Relaxed point defects in CF3 (C2/m)

Each is one defect in a periodic cell, named by the atoms that it adds and removes. Nearby atoms may have rearranged, and its site needn't be the most stable one. Unless it was free, the lattice is the bulk crystal's, which may come from another functional.

One interstitial O atom (C18F54O), loosely relaxed in r2SCAN+rVV10:
73
Lattice="-1.7975 7.9336 5.0089 2.8317 -7.9336 4.9927 8.7412 3.9668 -5.0332" pbc="T T T"
C 8.657 3.949 -4.377
F 8.675 0.93 -1.362
O 7.91 4.504 -1.383
F 4.084 1.104 -1.256
F 6.267 2.944 -1.285
F 8.748 -1.246 -1.24
F 5.992 0.039 -1.124
F 8.833 3.445 -1.082
F 5.9 5.111 -1.132
C 9.307 -0.109 -0.802
C 4.695 0.014 -0.771
C 6.722 4.107 -0.784
C 9.191 -0.028 0.736
C 4.57 -0.011 0.767
C 2.211 3.955 0.771
C 6.764 3.996 0.76
C 4.578 7.982 0.776
F 10.182 -4.002 0.928
F 3.274 -0.019 1.123
F 7.898 -0.005 1.1
F 7.914 7.911 1.077
F 7.465 -2.852 1.247
F 0.51 -1.109 1.161
F 0.491 1.078 1.175
F 9.792 1.089 1.174
F 7.413 2.897 1.163
F 5.502 3.947 1.227
F 0.923 3.985 1.154
F 2.84 5.045 1.236
F 5.176 6.876 1.244
F 3.288 7.978 1.151
F 5.167 -1.109 1.252
F 9.787 -1.095 1.288
F 5.16 1.078 1.282
F 2.797 2.86 1.275
F 7.376 5.079 1.259
F 5.186 9.06 1.289
F 9.284 2.867 3.564
F 9.251 5.049 3.586
F 4.49 -5.091 3.749
F 4.569 -2.908 3.722
F 2.509 -1.131 3.735
F 6.86 -0.971 3.707
F 2.373 1.056 3.713
F 4.569 2.901 3.73
F 0.011 3.007 3.67
F 4.591 5.088 3.733
F 2.319 6.853 3.725
F 6.42 -4.062 3.845
F 6.955 1.209 3.768
F 0.02 5.185 3.785
F 1.861 -4.049 3.872
F 8.802 0.036 3.853
F 4.319 0.075 3.902
F 6.472 3.973 3.852
F 1.906 4.076 3.886
C 5.133 -4.015 4.224
C 3.019 0.004 4.237
C 7.511 0.079 4.227
C 5.181 3.988 4.223
C 0.607 4.066 4.232
C 2.876 0.016 5.774
C 0.472 3.972 5.766
C 5.075 3.984 5.763
F 1.579 0.015 6.121
F 3.783 3.973 6.131
F 1.068 2.856 6.212
F 3.464 -1.076 6.285
F 3.467 1.111 6.273
F 5.686 2.895 6.251
F 1.057 5.038 6.331
F 2.416 0.022 8.806
C 1.11 -0.005 9.124

One interstitial O atom (C18F54O, charge +2), loosely relaxed in r2SCAN+rVV10:
73
Lattice="-1.7975 7.9336 5.0089 2.8317 -7.9336 4.9927 8.7412 3.9668 -5.0332" pbc="T T T"
F 7.517 3.927 -4.06
F 6.398 2.997 -1.719
F 8.287 4.069 -1.489
F 6.399 5.178 -1.547
F 8.677 -1.088 -1.271
F 8.732 1.095 -1.269
F 4.149 1.218 -1.185
C 6.993 4.05 -1.159
F 6.014 0.086 -1.049
C 9.309 -0.004 -0.78
C 4.712 0.107 -0.704
C 6.899 3.914 0.403
C 0.095 0.016 0.696
F 7.49 2.763 0.742
C 9.227 -0.021 0.778
C 4.589 0.054 0.839
F 5.62 3.899 0.79
C 2.253 3.976 0.815
C 4.6 7.872 0.886
F 7.52 4.936 0.995
F 7.89 7.923 1.11
F 7.345 -2.889 1.202
F 9.819 -1.125 1.247
F 0.708 -1.037 1.236
F 7.94 -0.022 1.166
F 3.297 0.056 1.19
F 0.603 1.147 1.181
F 0.979 3.958 1.221
F 5.165 -1.072 1.293
F 9.832 1.056 1.283
F 2.882 2.888 1.288
F 2.858 5.065 1.321
F 5.216 6.771 1.331
F 3.32 7.852 1.269
F 5.201 1.114 1.388
F 5.203 8.956 1.379
O 7.032 3.218 2.992
F 4.472 3.032 3.591
F 9.338 4.959 3.572
F 2.292 -1.091 3.694
F 2.287 1.096 3.734
F 9.557 2.778 3.659
F 0.009 2.91 3.727
F 4.371 5.165 3.719
F 4.559 -5.02 3.761
F 4.531 -2.837 3.795
F 6.911 -1.07 3.776
F 0.097 5.088 3.768
F 2.317 6.964 3.768
F 1.847 -4.009 3.87
F 6.435 -3.907 3.863
F 4.181 0.009 3.87
F 8.767 0.067 3.913
F 6.832 1.111 3.933
F 6.742 4.165 3.94
F 1.925 3.927 3.966
C 2.879 -0.012 4.207
C 5.148 -3.928 4.262
C 7.501 -0.009 4.314
C 0.602 3.969 4.279
C 4.631 4.071 4.28
C 2.766 -0.031 5.761
C 0.45 3.945 5.824
C 4.852 3.99 5.816
F 1.471 -0.056 6.106
F 5.48 2.863 6.108
F 3.385 -1.106 6.25
F 3.337 1.082 6.25
F 1.008 2.833 6.318
F 3.623 4.002 6.334
F 1.044 5.016 6.362
F 2.579 0.094 8.813
C 1.292 -0.02 9.139

One interstitial O atom (C18F54O, charge -1, atomic moments summing to 0.9 μB), loosely relaxed in r2SCAN+rVV10:
73
Lattice="-1.7975 7.9336 5.0089 2.8317 -7.9336 4.9927 8.7412 3.9668 -5.0332" pbc="T T T"
C 8.668 4.003 -4.295
F 6.151 4.642 -1.475
F 8.762 -1.199 -1.166
F 8.782 0.985 -1.244
F 4.158 1.186 -1.179
F 6.646 2.564 -1.231
F 8.241 4.062 -1.228
F 5.992 -0.016 -1.078
C 6.976 3.819 -0.815
C 9.348 -0.093 -0.692
C 4.699 0.045 -0.73
F 7.103 6.325 0.073
C 6.881 3.92 0.74
C 4.556 -0.024 0.806
C 9.199 -0.035 0.844
C 2.251 3.951 0.798
C 4.506 7.943 0.848
F 10.202 -3.931 1.035
F 5.484 3.842 1.004
F 3.252 -0.098 1.144
F 7.457 -2.848 1.17
F 7.898 -0.045 1.171
F 0.516 1.148 1.207
F 7.364 2.667 1.178
F 0.957 3.98 1.17
F 5.19 -1.116 1.263
F 0.525 -1.035 1.275
F 9.772 1.086 1.307
F 2.825 2.853 1.307
F 2.862 5.044 1.268
F 8.106 8.287 1.26
F 5.195 8.998 1.317
F 9.801 -1.095 1.404
F 5.096 1.061 1.361
O 7.5 4.85 1.36
F 4.945 6.829 1.413
F 9.269 5.049 3.648
F 2.341 1.002 3.699
F 0.402 2.841 3.733
F 4.559 2.821 3.735
F 9.228 2.863 3.693
F 4.647 5.006 3.68
F 2.248 6.945 3.725
F 4.544 -5.104 3.779
F 4.562 -2.916 3.758
F 2.256 -1.181 3.752
F 6.985 -1.175 3.815
F 6.689 0.99 3.806
F 6.498 3.838 3.82
F -0.136 4.959 3.788
F 6.442 -4.024 3.852
F 4.186 -0.154 3.893
F 8.7 0.19 3.869
F 1.954 4.325 3.946
F 1.916 -4.079 4.023
C 5.167 -4.01 4.25
C 2.885 -0.098 4.232
C 5.215 3.902 4.188
C 7.453 -0.011 4.292
C 0.678 4.013 4.288
C 5.119 3.944 5.729
C 2.749 -0.058 5.768
C 0.581 4.019 5.846
F 1.46 -0.048 6.117
F 3.832 3.88 6.117
F 6.029 0.163 6.167
F 3.352 1.045 6.246
F 3.347 -1.142 6.294
F 0.99 2.846 6.339
F 5.782 2.904 6.254
F 1.408 4.992 6.306
F 2.397 -0.04 8.864
C 1.091 -0.01 9.203

One interstitial O atom (C18F54O, charge +1, atomic moments summing to 0.9 μB), loosely relaxed in r2SCAN+rVV10:
73
Lattice="-1.7975 7.9336 5.0089 2.8317 -7.9336 4.9927 8.7412 3.9668 -5.0332" pbc="T T T"
C 8.68 3.953 -4.372
F 8.674 0.928 -1.359
O 7.946 4.47 -1.351
F 4.075 1.103 -1.25
F 6.275 2.937 -1.29
F 8.743 -1.247 -1.235
F 5.924 5.109 -1.161
F 5.986 0.041 -1.127
F 8.82 3.407 -1.105
C 9.309 -0.115 -0.803
C 4.69 0.011 -0.776
C 6.688 4.092 -0.788
C 9.194 -0.024 0.741
C 4.571 -0.013 0.775
C 2.217 3.961 0.78
C 6.773 4.025 0.786
C 4.574 7.985 0.783
F 10.213 -3.992 0.972
F 3.277 -0.019 1.131
F 7.902 -0.004 1.105
F 7.433 2.926 1.149
F 7.916 7.909 1.082
F 7.468 -2.854 1.245
F 0.535 -1.105 1.156
F 0.517 1.079 1.179
F 9.793 1.097 1.169
F 0.931 3.991 1.162
F 5.512 3.957 1.225
F 2.853 5.048 1.236
F 5.174 6.879 1.245
F 3.285 7.98 1.158
F 5.173 -1.108 1.253
F 9.795 -1.087 1.294
F 5.164 1.079 1.279
F 2.804 2.863 1.274
F 7.38 5.112 1.256
F 5.184 9.064 1.293
F 9.266 2.869 3.574
F 9.23 5.053 3.591
F 4.574 -2.9 3.724
F 2.507 -1.138 3.736
F 6.858 -0.975 3.712
F 2.357 1.045 3.711
F 4.558 2.9 3.73
F 0 2.999 3.672
F 4.585 5.086 3.733
F 2.314 6.852 3.725
F 4.49 -5.084 3.753
F 6.423 -4.06 3.845
F 6.948 1.208 3.767
F 6.464 3.967 3.847
F 0.01 5.177 3.784
F 1.859 -4.052 3.867
F 8.796 0.036 3.856
F 4.313 0.08 3.885
F 1.897 4.066 3.875
C 5.133 -4.008 4.219
C 3.022 0 4.224
C 7.504 0.08 4.226
C 5.173 3.985 4.215
C 0.602 4.063 4.224
C 2.874 0.01 5.775
C 0.473 3.968 5.772
C 5.072 3.983 5.768
F 1.567 0.001 6.101
F 3.784 3.973 6.138
F 1.072 2.85 6.204
F 3.461 -1.076 6.284
F 3.447 1.111 6.269
F 5.687 2.895 6.251
F 1.06 5.033 6.328
F 2.399 0.029 8.79
C 1.098 0.001 9.113

One interstitial Cl atom (C18ClF54, charge -1), loosely relaxed in r2SCAN+rVV10:
73
Lattice="-1.7975 7.9336 5.0089 2.8317 -7.9336 4.9927 8.7412 3.9668 -5.0332" pbc="T T T"
C 8.851 3.7 -4.385
F 7.535 3.546 -4.205
F 6.851 4.733 -2.131
F 6.49 2.772 -1.282
F 8.814 1.063 -1.119
F 4.216 1.112 -1.008
C 7.034 3.962 -1.026
F 8.355 3.864 -0.87
C 9.415 -0.079 -0.813
F 6.088 0.003 -0.797
F 5.92 8.222 -0.724
C 4.782 -0.003 -0.518
F 5.53 5.64 -0.44
C 6.293 4.684 0.152
C 9.46 -0.377 0.705
C 2.3 3.9 0.729
F 10.154 -1.535 0.848
F 5.437 3.922 0.831
C 4.547 -0.08 1.004
F 7.153 5.296 0.97
F 0.739 -1.361 1.112
F 1.019 3.88 1.128
F 7.967 7.879 1.071
C 4.451 8.06 1.139
F 8.247 -0.576 1.205
F 3.228 -0.27 1.243
F 2.91 2.797 1.179
F 2.901 4.988 1.234
F 7.313 -2.906 1.337
F 0.561 0.801 1.327
F 10.117 0.578 1.365
F 3.134 8.096 1.431
F 5.224 -1.132 1.497
Cl 7.666 2.274 1.548
F 4.933 1.036 1.6
F 4.944 6.903 1.589
F 5.077 9.057 1.779
F 9.817 2.723 3.5
F 6.98 6.844 3.576
F 4.489 -5.036 3.681
F 6.453 -4.08 3.748
F 4.645 -2.855 3.746
F -0.054 2.838 3.688
F 4.704 2.915 3.665
F 0.188 5.009 3.741
F 1.95 -3.998 3.765
F 2.293 -1.184 3.809
F 2.292 0.999 3.753
F 4.518 5.086 3.777
F 6.75 -0.537 3.899
F 4.183 -0.089 3.942
F 1.944 3.72 3.869
F 6.49 4.165 3.939
F 2.414 6.858 3.903
F -0.122 8.087 3.924
C 5.185 -4.004 4.178
C 0.65 3.848 4.218
C 5.202 4.02 4.239
C 2.885 -0.081 4.286
F 6.989 1.579 4.36
C 7.455 0.356 4.607
C 2.762 -0.047 5.819
C 0.516 3.816 5.756
C 5.009 3.934 5.77
F 3.695 3.854 6.063
F 1.488 -0.013 6.187
F 1.028 2.675 6.238
F 3.362 -1.135 6.337
F 3.396 1.052 6.276
F 5.629 2.856 6.267
F 1.186 4.857 6.275
F 0.673 0.909 8.673
C 1.404 -0.113 9.142

One interstitial Cl atom (C18ClF54, charge +1), relaxed in r2SCAN+rVV10:
73
Lattice="-1.7975 7.9336 5.0089 2.8317 -7.9336 4.9927 8.7412 3.9668 -5.0332" pbc="T T T"
C 8.763 3.918 -4.582
F 8.819 3.063 -1.483
F 6.254 3.216 -1.378
F 8.611 0.71 -1.331
F 4.099 1.115 -1.282
Cl 8.492 4.61 -1.283
F 5.998 0.043 -1.161
F 8.842 -1.44 -1.083
F 5.972 5.356 -1.064
F 3.667 3.914 -1.015
C 4.702 0.014 -0.805
C 9.32 -0.248 -0.711
C 6.583 4.273 -0.698
C 4.593 -0.014 0.731
F 10.312 -3.989 0.821
C 9.201 -0.077 0.817
C 6.691 4.06 0.837
C 4.545 8.043 0.822
F 0.6 -1.165 0.918
C 2.23 3.926 0.854
F 0.658 1.018 0.971
F 3.296 -0.028 1.084
F 7.413 2.965 1.075
F 5.191 -1.106 1.221
F 7.909 -0.051 1.173
F 5.176 1.083 1.245
F 9.783 1.071 1.196
F 0.931 3.93 1.201
F 7.891 7.944 1.215
F 3.256 8.014 1.183
F 7.479 -2.89 1.341
F 5.448 3.91 1.291
F 5.152 6.931 1.276
F 2.88 -2.94 1.399
F 9.808 -1.108 1.435
F 2.816 2.831 1.36
F 2.824 5.017 1.359
F 7.266 5.126 1.39
F 5.137 9.117 1.364
F 9.269 2.881 3.371
F 2.661 -1.197 3.61
F 2.45 0.983 3.576
F 6.882 -0.894 3.732
F 2.323 6.86 3.682
F 4.599 -5.088 3.789
F 4.632 -2.902 3.799
F 4.421 0.079 3.817
F 6.914 1.29 3.812
F 4.468 2.905 3.823
F -0.301 3.061 3.795
F 4.548 5.089 3.83
F 8.786 0.167 3.923
F 1.751 3.854 3.899
F 6.399 3.927 3.911
F 0.044 5.211 3.864
F 1.866 -4.111 3.955
C 3.134 -0.055 4.125
C 5.188 -4.005 4.308
C 7.485 0.175 4.276
C 5.115 3.974 4.311
C 0.505 4.056 4.321
C 2.93 -0.043 5.654
F 1.599 -0.104 5.906
C 0.435 3.966 5.86
C 5.049 3.966 5.852
F 3.522 -1.103 6.205
F 3.418 1.085 6.176
F 3.767 3.986 6.246
F 0.996 2.81 6.253
F 5.64 2.861 6.33
F 0.563 1.096 8.447
F 2.438 -0.024 8.564
C 1.144 -0.013 8.918

One interstitial Cl atom (C18ClF54, atomic moments summing to 0.8 μB), loosely relaxed in r2SCAN+rVV10:
73
Lattice="-1.7975 7.9336 5.0089 2.8317 -7.9336 4.9927 8.7412 3.9668 -5.0332" pbc="T T T"
C 8.836 3.743 -4.368
F 7.52 3.572 -4.175
F 6.841 4.879 -2.114
F 6.503 2.847 -1.386
F 8.779 1.064 -1.154
C 7.04 4.037 -1.089
F 4.207 1.085 -1.032
F 8.358 3.903 -0.916
C 9.421 -0.063 -0.831
F 6.081 -0.02 -0.831
F 5.891 8.061 -0.766
C 4.768 -0.032 -0.548
F 5.326 5.429 -0.318
C 6.297 4.641 0.144
C 9.411 -0.293 0.695
C 2.283 3.868 0.76
F 5.691 3.698 0.908
F 7.143 5.348 0.895
F 10.137 -1.381 0.976
C 4.563 -0.09 0.978
F 8.164 -0.484 1.137
F 7.978 7.93 1.077
C 4.467 8.033 1.144
F 0.747 -1.283 1.166
F 2.867 2.754 1.223
F 1.005 3.897 1.171
F 2.927 4.941 1.245
F 7.335 -2.909 1.336
F 3.25 -0.137 1.263
F 9.967 0.763 1.326
F 0.519 0.883 1.293
F 5.159 -1.185 1.468
F 5.099 0.999 1.544
F 3.16 8.078 1.456
Cl 7.762 2.365 1.623
F 4.984 6.902 1.631
F 5.105 9.066 1.711
F 9.763 2.691 3.55
F 7.03 6.832 3.572
F 4.421 -5.075 3.732
F -0.028 2.849 3.714
F 4.699 2.907 3.665
F 0.191 5.022 3.737
F 6.418 -4.199 3.773
F 1.955 -3.941 3.786
F 4.658 -2.901 3.755
F 2.331 -1.15 3.773
F 2.299 1.036 3.766
F 4.528 5.081 3.779
F 4.205 -0.025 3.916
F 1.961 3.753 3.879
F 6.493 4.143 3.924
F 2.397 6.832 3.888
F -0.161 8.053 3.901
F 6.705 -0.687 3.954
C 5.155 -4.06 4.208
C 0.67 3.874 4.23
C 5.197 4.013 4.24
C 2.911 -0.046 4.268
F 6.979 1.448 4.277
C 7.435 0.231 4.6
C 2.798 -0.044 5.803
C 0.532 3.864 5.768
C 5.027 3.926 5.774
F 3.723 3.832 6.086
F 1.507 -0.046 6.167
F 5.671 2.852 6.249
F 3.396 -1.141 6.296
F 3.399 1.048 6.297
F 1.035 2.724 6.263
F 1.202 4.906 6.282
F 0.636 0.884 8.65
C 1.376 -0.115 9.153
